Relaxed structures: Fm-3m Au(110) on Pnma Ca3AsN(100)

11 cells of Au(110) on 2 of Ca3AsN(100), with [3-3-2] along [010]; the film is strained by −1.5% and −1.8% in the plane and +2.7% along its normal. The learned potential PET-MAD placed the film on the substrate, for up to three pairs of terminations. DFT then relaxed up to 6 Å on each side of the interface, with the rest of the substrate held and the rest of the film rigid, and the same atoms of each slab alone.

The interface (As28Au88Ca84N28), relaxed in r2SCAN+rVV10:
228
Lattice="0 9.4959 0 -13.3986 0 0 0 0 48" pbc="T T F"
Ca -12.067 4.791 6.884
Ca -5.368 4.791 6.884
Ca -12.066 9.459 6.883
Ca -5.367 9.459 6.883
N -10.178 4.778 8.04
N -3.478 4.778 8.04
Ca -9.724 7.122 7.996
Ca -3.025 7.122 7.996
N -10.178 9.465 8.039
N -3.478 9.465 8.039
Ca -9.992 2.374 8.077
Ca -3.293 2.374 8.077
As -13.2 2.375 8.18
As -6.501 2.375 8.18
As -13.272 7.126 8.254
As -6.572 7.126 8.254
Ca -8.108 0.105 9.39
Ca -1.409 0.105 9.39
Ca -8.109 4.642 9.39
Ca -1.409 4.642 9.39
Ca -11.462 4.881 10
Ca -4.763 4.881 10
Ca -11.464 9.361 9.999
Ca -4.764 9.361 9.999
As -10.001 2.375 11.297
As -3.301 2.375 11.297
Ca -13.212 2.374 11.366
Ca -6.512 2.374 11.366
N -6.713 4.754 11.376
N -0.013 4.754 11.376
Ca -6.927 7.122 11.367
Ca -0.228 7.122 11.367
N -6.712 9.49 11.376
N -0.013 9.49 11.376
As -10.034 7.123 11.491
As -3.335 7.123 11.491
Ca -8.574 0.17 12.825
Ca -1.874 0.17 12.825
Ca -8.574 4.578 12.825
Ca -1.874 4.578 12.825
Ca -11.923 4.918 13.224
Ca -5.224 4.918 13.224
Ca -11.923 9.326 13.224
Ca -5.224 9.326 13.224
As -6.706 2.374 14.611
As -0.006 2.374 14.611
N -10.049 0 14.697
N -3.35 0 14.697
Ca -10.283 2.374 14.726
Ca -3.583 2.374 14.726
N -10.049 4.748 14.697
N -3.35 4.748 14.697
Ca -9.815 7.122 14.668
Ca -3.116 7.122 14.668
As -13.392 7.122 14.783
As -6.693 7.122 14.783
Ca -8.175 0.17 16.17
Ca -1.475 0.17 16.17
Ca -8.175 4.578 16.17
Ca -1.475 4.578 16.17
Ca -11.524 4.918 16.569
Ca -4.825 4.918 16.569
Ca -11.524 9.326 16.569
Ca -4.825 9.326 16.569
N -6.699 0 18.042
N 0 0 18.042
As -10.043 2.374 17.956
As -3.343 2.374 17.956
N -6.699 4.748 18.042
N 0 4.748 18.042
Ca -6.933 7.122 18.013
Ca -0.234 7.122 18.013
Ca -13.165 2.374 18.071
Ca -6.466 2.374 18.071
As -10.055 7.122 18.128
As -3.356 7.122 18.128
Ca -8.574 0.17 19.515
Ca -1.874 0.17 19.515
Ca -8.574 4.578 19.515
Ca -1.874 4.578 19.515
Ca -11.923 4.918 19.914
Ca -5.224 4.918 19.914
Ca -11.923 9.326 19.914
Ca -5.224 9.326 19.914
As -6.706 2.374 21.301
As -0.006 2.374 21.301
N -10.049 0 21.387
N -3.35 0 21.387
Ca -10.283 2.374 21.416
Ca -3.583 2.374 21.416
N -10.049 4.748 21.387
N -3.35 4.748 21.387
Ca -9.815 7.122 21.358
Ca -3.116 7.122 21.358
As -13.392 7.122 21.473
As -6.693 7.122 21.473
Ca -8.175 0.17 22.86
Ca -1.475 0.17 22.86
Ca -8.175 4.578 22.86
Ca -1.475 4.578 22.86
Ca -11.524 4.918 23.259
Ca -4.825 4.918 23.259
Ca -11.524 9.326 23.259
Ca -4.825 9.326 23.259
As -3.369 2.362 24.613
Ca -6.853 7.125 24.613
Ca -0.199 7.121 24.642
N -6.696 0.013 24.722
Ca -13.151 2.372 24.671
As -10.027 2.389 24.66
Ca -6.515 2.376 24.712
N -13.384 4.747 24.71
N -6.703 4.744 24.716
N -0.002 9.493 24.718
As -10.091 7.12 24.781
As -3.364 7.123 24.78
Ca -8.622 0.019 26.138
Ca -1.896 4.605 26.131
Ca -1.915 0.115 26.161
Ca -8.594 4.744 26.206
Ca -5.292 4.835 26.642
Ca -11.996 4.924 26.669
Ca -12.004 9.335 26.667
Ca -5.327 9.419 26.709
As -0.307 2.357 27.588
As -7.043 7.126 27.584
As -6.814 2.43 27.819
As -0.287 7.109 27.779
N -9.965 0.043 27.992
Ca -10.288 2.409 27.967
N -3.233 4.717 27.954
Ca -3.317 7.114 27.991
N -3.273 -0.001 28.097
N -9.989 4.766 28.109
Ca -3.518 2.349 28.154
Ca -9.965 7.142 28.34
Ca -8.062 0.336 29.481
Ca -1.313 9.448 29.53
Ca -7.993 4.604 29.611
Ca -1.339 4.755 29.562
Au -4.369 4.725 29.74
Au -11.059 0.036 29.826
Au -5.904 7.167 29.755
Au -12.838 2.31 29.873
Au -11.244 4.734 29.893
Au -4.346 0.012 30.059
Au -12.598 7.192 30.079
Au -5.772 2.403 30.329
Au -10.192 2.424 31.044
Au -3.313 6.964 30.996
Au -8.326 7.348 31.063
Au -3.324 2.027 31.831
Au -6.64 0.176 32.052
Au -12.222 0.861 32.137
Au -12.923 3.906 32.067
Au -0.882 6.375 32.149
Au -10.835 7.835 32.098
Au -7.857 2.74 32.188
Au -9.573 5.174 32.226
Au -4.755 4.454 32.318
Au -2.089 9.004 32.302
Au -5.785 7.066 32.44
Au -9.437 0.617 33.516
Au -2.127 4.127 33.455
Au -0.991 1.648 33.592
Au -5.688 2.294 33.775
Au -10.676 3.156 33.783
Au -7.114 4.946 33.773
Au -11.904 5.824 33.76
Au -3.308 6.654 33.821
Au -8.287 7.591 33.791
Au -13.134 8.397 33.775
Au -4.481 9.278 33.791
Au -11.898 1.073 35.144
Au -7.02 0.208 35.173
Au -3.301 1.979 35.191
Au -8.24 2.751 35.187
Au -13.156 3.645 35.156
Au -4.562 4.508 35.191
Au -9.483 5.387 35.215
Au -0.921 6.216 35.216
Au -5.807 7.105 35.242
Au -10.676 8.019 35.179
Au -2.11 8.867 35.241
Au -9.452 0.64 36.694
Au -0.926 1.503 36.694
Au -5.798 2.366 36.694
Au -10.67 3.229 36.694
Au -2.144 4.093 36.694
Au -7.016 4.956 36.694
Au -11.888 5.819 36.694
Au -3.362 6.683 36.694
Au -8.234 7.546 36.694
Au -13.106 8.409 36.694
Au -4.58 9.272 36.694
Au -7.017 0.208 38.164
Au -11.889 1.072 38.164
Au -3.363 1.935 38.164
Au -8.235 2.798 38.164
Au -13.108 3.661 38.164
Au -4.581 4.525 38.164
Au -9.453 5.388 38.164
Au -0.927 6.251 38.164
Au -5.799 7.114 38.164
Au -10.671 7.978 38.164
Au -2.145 8.841 38.164
Au -9.453 0.639 39.752
Au -0.926 1.502 39.752
Au -5.799 2.366 39.752
Au -10.671 3.229 39.752
Au -2.144 4.092 39.752
Au -7.017 4.955 39.752
Au -11.889 5.819 39.752
Au -3.362 6.682 39.752
Au -8.235 7.545 39.752
Au -13.107 8.408 39.752
Au -4.58 9.272 39.752
Au -7.015 0.209 41.09
Au -11.887 1.072 41.09
Au -3.361 1.935 41.09
Au -8.233 2.799 41.09
Au -13.105 3.662 41.09
Au -4.579 4.525 41.09
Au -9.451 5.388 41.09
Au -0.925 6.252 41.09
Au -5.797 7.115 41.09
Au -10.669 7.978 41.09
Au -2.143 8.841 41.09

The strained slab of Fm-3m Au(110) alone (Au88), relaxed in r2SCAN+rVV10:
88
Lattice="0 9.4959 0 -13.3986 0 0 0 0 24" pbc="T T F"
Au -9.45 0.648 6.891
Au -0.923 1.512 6.891
Au -5.796 2.375 6.891
Au -10.668 3.238 6.891
Au -2.142 4.101 6.891
Au -7.014 4.965 6.891
Au -11.886 5.828 6.891
Au -3.359 6.691 6.891
Au -8.232 7.554 6.891
Au -13.104 8.418 6.891
Au -4.578 9.281 6.891
Au -7.014 0.216 8.212
Au -11.886 1.08 8.212
Au -3.36 1.943 8.212
Au -8.232 2.806 8.212
Au -13.104 3.67 8.212
Au -4.578 4.533 8.212
Au -9.45 5.396 8.212
Au -0.923 6.259 8.212
Au -5.796 7.122 8.212
Au -10.668 7.986 8.212
Au -2.142 8.849 8.212
Au -9.45 0.647 9.801
Au -0.923 1.51 9.801
Au -5.796 2.374 9.801
Au -10.668 3.237 9.801
Au -2.141 4.1 9.801
Au -7.014 4.963 9.801
Au -11.886 5.827 9.801
Au -3.359 6.69 9.801
Au -8.232 7.553 9.801
Au -13.104 8.416 9.801
Au -4.577 9.28 9.801
Au -7.014 0.215 11.24
Au -11.886 1.078 11.24
Au -3.359 1.942 11.24
Au -8.232 2.805 11.24
Au -13.104 3.668 11.24
Au -4.577 4.531 11.24
Au -9.45 5.395 11.24
Au -0.923 6.258 11.24
Au -5.796 7.121 11.24
Au -10.668 7.984 11.24
Au -2.141 8.848 11.24
Au -9.45 0.646 12.759
Au -0.923 1.51 12.759
Au -5.796 2.373 12.759
Au -10.668 3.236 12.759
Au -2.141 4.099 12.759
Au -7.014 4.963 12.759
Au -11.886 5.826 12.759
Au -3.359 6.689 12.759
Au -8.232 7.552 12.759
Au -13.104 8.416 12.759
Au -4.577 9.279 12.759
Au -7.015 0.215 14.229
Au -11.887 1.078 14.229
Au -3.361 1.942 14.229
Au -8.233 2.805 14.229
Au -13.105 3.668 14.229
Au -4.579 4.531 14.229
Au -9.451 5.395 14.229
Au -0.925 6.258 14.229
Au -5.797 7.121 14.229
Au -10.669 7.984 14.229
Au -2.143 8.848 14.229
Au -9.45 0.646 15.816
Au -0.924 1.509 15.816
Au -5.796 2.372 15.816
Au -10.668 3.236 15.816
Au -2.142 4.099 15.816
Au -7.014 4.962 15.816
Au -11.886 5.825 15.816
Au -3.36 6.689 15.816
Au -8.232 7.552 15.816
Au -13.105 8.415 15.816
Au -4.578 9.278 15.816
Au -7.013 0.215 17.155
Au -11.885 1.079 17.155
Au -3.359 1.942 17.155
Au -8.231 2.805 17.155
Au -13.103 3.668 17.155
Au -4.577 4.532 17.155
Au -9.449 5.395 17.155
Au -0.923 6.258 17.155
Au -5.795 7.122 17.155
Au -10.667 7.985 17.155
Au -2.141 8.848 17.155

The interface (As28Au88Ca84N28), relaxed in r2SCAN+rVV10:
228
Lattice="0 9.4959 0 -13.3986 0 0 0 0 48" pbc="T T F"
Ca -7.816 0.003 6.837
Ca -1.116 0.003 6.837
Ca -12.214 4.774 6.923
Ca -5.515 4.774 6.923
Ca -10.19 2.331 8.016
Ca -3.49 2.331 8.016
Ca -9.93 7.116 8.05
Ca -3.23 7.116 8.05
N -9.724 9.48 7.981
N -3.025 9.48 7.981
N -10.305 4.74 8.051
N -3.606 4.74 8.051
As -13.325 2.322 8.244
As -6.625 2.322 8.244
As -13.395 7.115 8.269
As -6.695 7.115 8.269
Ca -8.221 4.609 9.438
Ca -1.522 4.609 9.438
Ca -11.745 9.379 9.643
Ca -5.046 9.379 9.643
Ca -8.408 0.146 9.847
Ca -1.708 0.146 9.847
Ca -11.526 4.861 10.029
Ca -4.826 4.861 10.029
As -10.049 2.382 11.339
As -3.35 2.382 11.339
Ca -13.172 2.372 11.423
Ca -6.473 2.372 11.423
N -6.735 4.745 11.427
N -0.036 4.745 11.427
Ca -6.896 7.112 11.384
Ca -0.197 7.112 11.384
N -13.391 9.489 11.442
N -6.692 9.489 11.442
As -10.073 7.176 11.459
As -3.374 7.176 11.459
Ca -8.574 0.17 12.871
Ca -1.874 0.17 12.871
Ca -8.574 4.578 12.871
Ca -1.874 4.578 12.871
Ca -11.923 4.918 13.27
Ca -5.224 4.918 13.27
Ca -11.923 9.326 13.27
Ca -5.224 9.326 13.27
N -10.049 0 14.743
N -3.35 0 14.743
As -6.706 2.374 14.657
As -0.006 2.374 14.657
N -10.049 4.748 14.743
N -3.35 4.748 14.743
Ca -9.815 7.122 14.714
Ca -3.116 7.122 14.714
Ca -10.283 2.374 14.772
Ca -3.583 2.374 14.772
As -13.392 7.122 14.829
As -6.693 7.122 14.829
Ca -8.175 0.17 16.216
Ca -1.475 0.17 16.216
Ca -8.175 4.578 16.216
Ca -1.475 4.578 16.216
Ca -11.524 4.918 16.615
Ca -4.825 4.918 16.615
Ca -11.524 9.326 16.615
Ca -4.825 9.326 16.615
As -10.043 2.374 18.003
As -3.343 2.374 18.003
N -6.699 0 18.088
N 0 0 18.088
Ca -13.165 2.374 18.118
Ca -6.466 2.374 18.118
N -6.699 4.748 18.088
N 0 4.748 18.088
Ca -6.933 7.122 18.059
Ca -0.234 7.122 18.059
As -10.055 7.122 18.174
As -3.356 7.122 18.174
Ca -8.574 0.17 19.561
Ca -1.874 0.17 19.561
Ca -8.574 4.578 19.561
Ca -1.874 4.578 19.561
Ca -11.923 4.918 19.96
Ca -5.224 4.918 19.96
Ca -11.923 9.326 19.96
Ca -5.224 9.326 19.96
As -6.706 2.374 21.348
As -0.006 2.374 21.348
N -10.049 0 21.433
N -3.35 0 21.433
N -10.049 4.748 21.433
N -3.35 4.748 21.433
Ca -9.815 7.122 21.404
Ca -3.116 7.122 21.404
Ca -10.283 2.374 21.463
Ca -3.583 2.374 21.463
As -13.392 7.122 21.519
As -6.693 7.122 21.519
Ca -8.175 0.17 22.907
Ca -1.475 0.17 22.907
Ca -8.175 4.578 22.907
Ca -1.475 4.578 22.907
Ca -11.524 4.918 23.306
Ca -4.825 4.918 23.306
Ca -11.524 9.326 23.306
Ca -4.825 9.326 23.306
As -3.389 2.315 24.694
As -9.987 2.365 24.682
Ca -6.786 7.123 24.738
Ca -0.336 7.115 24.702
N -6.683 0.006 24.771
Ca -13.13 2.371 24.765
Ca -6.608 2.386 24.752
N -6.675 4.739 24.808
N -0.009 4.745 24.786
As -10.023 7.137 24.756
N -0.004 9.494 24.761
As -3.384 7.117 24.857
Ca -1.903 4.461 26.227
Ca -8.578 4.873 26.219
Ca -5.021 0.078 26.439
Ca -11.786 9.147 26.42
Ca -8.451 9.428 26.374
Ca -1.667 0.225 26.501
Ca -11.954 5.044 26.693
Ca -5.257 4.708 26.793
Ca -10.327 2.418 27.8
As -0.068 2.47 27.864
N -10.29 0.019 28.015
As -6.732 2.187 28.036
N -9.94 4.773 28
As -6.856 7.048 27.964
Ca -3.187 7.115 27.968
As -0.053 7.257 27.985
N -3.205 4.727 28.114
N -3.486 9.491 28.128
Ca -3.376 2.357 28.627
Ca -9.946 7.184 28.563
Au -8.646 0.594 29.296
Ca -1.25 4.92 29.516
Ca -8.075 4.458 29.594
Ca -5.332 9.122 29.573
Ca -12.069 0.168 29.67
Au -11.059 4.598 29.791
Au -4.445 4.973 29.883
Au -2.209 9.291 29.873
Au -0.859 2.191 30.325
Au -5.72 2.607 30.507
Au -12.606 6.848 30.537
Au -7.631 7.303 30.547
Au -10.194 2.3 31.064
Au -3.339 7.149 31.125
Au -7.255 0.528 31.522
Au -9.836 9.143 31.677
Au -10.146 6.486 31.798
Au -2.816 3.441 31.932
Au -6.193 5.303 31.948
Au -0.659 8.695 32.022
Au -4.094 0.953 32.106
Au -11.838 4.288 32.284
Au -1.327 5.869 32.294
Au -12.619 1.61 32.385
Au -7.813 3.047 32.368
Au -5.522 7.986 32.433
Au -8.013 7.45 33.49
Au -1.74 1.305 33.623
Au -5.25 3.132 33.598
Au -3.974 5.658 33.662
Au -12.513 6.618 33.679
Au -9.078 4.895 33.83
Au -2.957 8.283 33.767
Au -11.432 9.115 33.844
Au -10.175 2.213 33.856
Au -0.588 3.815 33.891
Au -6.491 0.566 34.036
Au -6.541 5.271 35.116
Au -8.983 0.043 35.218
Au -11.49 4.388 35.226
Au -1.673 6.122 35.242
Au -0.494 8.675 35.194
Au -4.057 0.961 35.264
Au -12.694 1.76 35.304
Au -7.753 2.721 35.268
Au -2.965 3.522 35.25
Au -10.212 6.985 35.273
Au -5.354 7.771 35.278
Au -6.568 0.497 36.744
Au -1.696 1.36 36.744
Au -10.222 2.223 36.744
Au -5.35 3.086 36.744
Au -0.477 3.95 36.744
Au -9.004 4.813 36.744
Au -4.132 5.676 36.744
Au -12.658 6.539 36.744
Au -7.786 7.403 36.744
Au -2.914 8.266 36.744
Au -11.44 9.129 36.744
Au -9.002 0.065 38.214
Au -4.13 0.929 38.214
Au -12.657 1.792 38.214
Au -7.785 2.655 38.214
Au -2.912 3.518 38.214
Au -11.439 4.382 38.214
Au -6.566 5.245 38.214
Au -1.694 6.108 38.214
Au -10.221 6.971 38.214
Au -5.348 7.835 38.214
Au -0.476 8.698 38.214
Au -6.567 0.496 39.802
Au -1.695 1.359 39.802
Au -10.221 2.223 39.802
Au -5.349 3.086 39.802
Au -0.477 3.949 39.802
Au -9.003 4.812 39.802
Au -4.131 5.676 39.802
Au -12.657 6.539 39.802
Au -7.785 7.402 39.802
Au -2.913 8.265 39.802
Au -11.439 9.129 39.802
Au -9.005 0.066 41.14
Au -4.132 0.929 41.14
Au -12.659 1.792 41.14
Au -7.787 2.655 41.14
Au -2.914 3.519 41.14
Au -11.441 4.382 41.14
Au -6.569 5.245 41.14
Au -1.696 6.109 41.14
Au -10.223 6.972 41.14
Au -5.35 7.835 41.14
Au -0.478 8.698 41.14
